Relaxed structures: Fd-3m Ge(110) on I-42d ZnGeAs2(110)

2 cells of Ge(110) on 1 of ZnGeAs2(110), with [1-12] along [1-11]; the film is strained by −0.1% and −1.3% in the plane and +0.7% along its normal. The learned potential PET-MAD placed the film on the substrate, for up to three pairs of terminations. DFT then relaxed up to 6 Å on each side of the interface, with the rest of the substrate held and the rest of the film rigid, and the same atoms of each slab alone.

The interface (As24Ge56H4Zn12), relaxed in r2SCAN+rVV10:
96
Lattice="6.8673 0 0 -2.2105 6.5018 0 0 0 60.48" pbc="T T F"
As 1.345 3.976 7.389
As 5.852 0.654 7.622
Zn -0.749 3.065 8.161
Ge 1.511 6.154 8.184
Zn 2.263 3.311 9.61
As 2.325 0.848 9.735
Ge -2.172 6.493 9.719
As 4.605 4.05 9.76
As 5.754 0.795 11.743
Ge 5.752 3.236 11.747
As 1.192 4.051 11.723
Zn 1.238 6.501 11.757
Zn 0 0 13.741
As 2.3 0.815 13.744
Ge 2.328 3.251 13.741
As 4.626 4.062 13.738
Ge 3.434 0 15.74
As 5.731 0.811 15.743
Zn -1.105 3.251 15.74
As 1.195 4.066 15.738
Ge 0 0 17.74
As 2.297 0.811 17.737
Zn 2.328 3.251 17.74
As 4.629 4.066 17.742
Zn 3.434 0 19.739
As 5.734 0.815 19.736
Ge -1.105 3.251 19.739
As 1.192 4.062 19.742
Zn 0 0 21.738
As 2.3 0.815 21.741
Ge 2.328 3.251 21.738
As 4.626 4.062 21.736
Ge 3.434 0 23.738
As 5.731 0.811 23.74
Zn -1.105 3.251 23.738
As 1.195 4.066 23.735
Ge 0.007 0.005 25.725
As 2.3 0.814 25.729
Zn 2.328 3.252 25.738
As 4.632 4.069 25.757
Zn 3.43 0.011 27.731
As 5.732 0.806 27.709
Ge -1.083 3.239 27.744
As 1.206 4.073 27.747
Zn 0 0.099 29.731
As 2.3 0.827 29.718
As 4.581 4.131 29.711
Ge 2.268 3.243 29.782
Ge 5.689 0.831 31.675
Ge 1.087 4.173 31.738
Ge 3.374 0.123 31.783
Ge 5.665 3.264 31.76
Ge 4.512 4.186 33.733
Ge 6.721 0.124 33.754
Ge 2.161 0.902 33.756
Ge 2.214 3.345 33.752
Ge 5.638 3.353 35.747
Ge 3.312 0.107 35.758
Ge 5.61 0.914 35.768
Ge 1.074 4.168 35.756
Ge 6.743 0.105 37.765
Ge 2.179 0.914 37.764
Ge 2.204 3.356 37.765
Ge 4.508 4.165 37.764
Ge 3.309 0.105 39.78
Ge 5.613 0.914 39.779
Ge 5.638 3.356 39.78
Ge 1.074 4.165 39.779
Ge 6.743 0.105 41.794
Ge 2.179 0.914 41.794
Ge 2.204 3.356 41.794
Ge 4.508 4.165 41.794
Ge 3.309 0.105 43.809
Ge 5.613 0.914 43.808
Ge 5.638 3.356 43.809
Ge 1.074 4.165 43.808
Ge 6.743 0.105 45.824
Ge 2.179 0.914 45.823
Ge 2.204 3.356 45.824
Ge 4.508 4.165 45.823
Ge 3.308 0.106 47.836
Ge 5.613 0.913 47.836
Ge 5.636 3.357 47.836
Ge 1.074 4.164 47.836
Ge 6.742 0.105 49.85
Ge 2.204 3.356 49.85
Ge 2.18 0.913 49.852
Ge 4.508 4.164 49.852
Ge 3.322 0.093 51.841
Ge 5.602 0.919 51.843
Ge 5.65 3.344 51.841
Ge 1.063 4.17 51.843
H 6.353 0.384 53.075
H 2.568 0.627 53.072
H 1.814 3.634 53.075
H 4.896 3.878 53.072

The strained slab of Fd-3m Ge(110) alone (Ge44H4), relaxed in r2SCAN+rVV10:
48
Lattice="6.8673 0 0 -2.2105 6.5018 0 0 0 35.84" pbc="T T F"
Ge 3.076 0.27 7.084
Ge 5.404 3.52 7.084
Ge 5.23 1.186 7.87
Ge 0.691 4.437 7.87
Ge 6.735 0.113 9.436
Ge 2.198 0.903 9.375
Ge 2.196 3.364 9.436
Ge 4.526 4.154 9.375
Ge 3.288 0.124 11.437
Ge 5.616 3.375 11.437
Ge 5.6 0.927 11.469
Ge 1.061 4.178 11.469
Ge 6.739 0.113 13.472
Ge 2.175 0.922 13.472
Ge 2.2 3.364 13.472
Ge 4.503 4.173 13.472
Ge 3.305 0.113 15.487
Ge 5.609 0.922 15.487
Ge 5.634 3.364 15.487
Ge 1.07 4.173 15.487
Ge 6.739 0.113 17.502
Ge 2.175 0.922 17.501
Ge 2.2 3.364 17.502
Ge 4.503 4.173 17.501
Ge 3.305 0.113 19.516
Ge 5.609 0.922 19.516
Ge 5.634 3.364 19.516
Ge 1.07 4.173 19.516
Ge 6.739 0.113 21.531
Ge 2.175 0.922 21.531
Ge 2.2 3.364 21.531
Ge 4.503 4.173 21.531
Ge 3.303 0.114 23.544
Ge 5.609 0.921 23.543
Ge 5.632 3.365 23.544
Ge 1.07 4.172 23.543
Ge 6.738 0.114 25.557
Ge 2.176 0.921 25.56
Ge 2.2 3.365 25.557
Ge 4.504 4.172 25.56
Ge 3.317 0.102 27.548
Ge 5.646 3.352 27.548
Ge 5.598 0.927 27.55
Ge 1.059 4.178 27.55
H 6.349 0.392 28.783
H 2.564 0.636 28.779
H 1.81 3.643 28.783
H 4.892 3.887 28.779
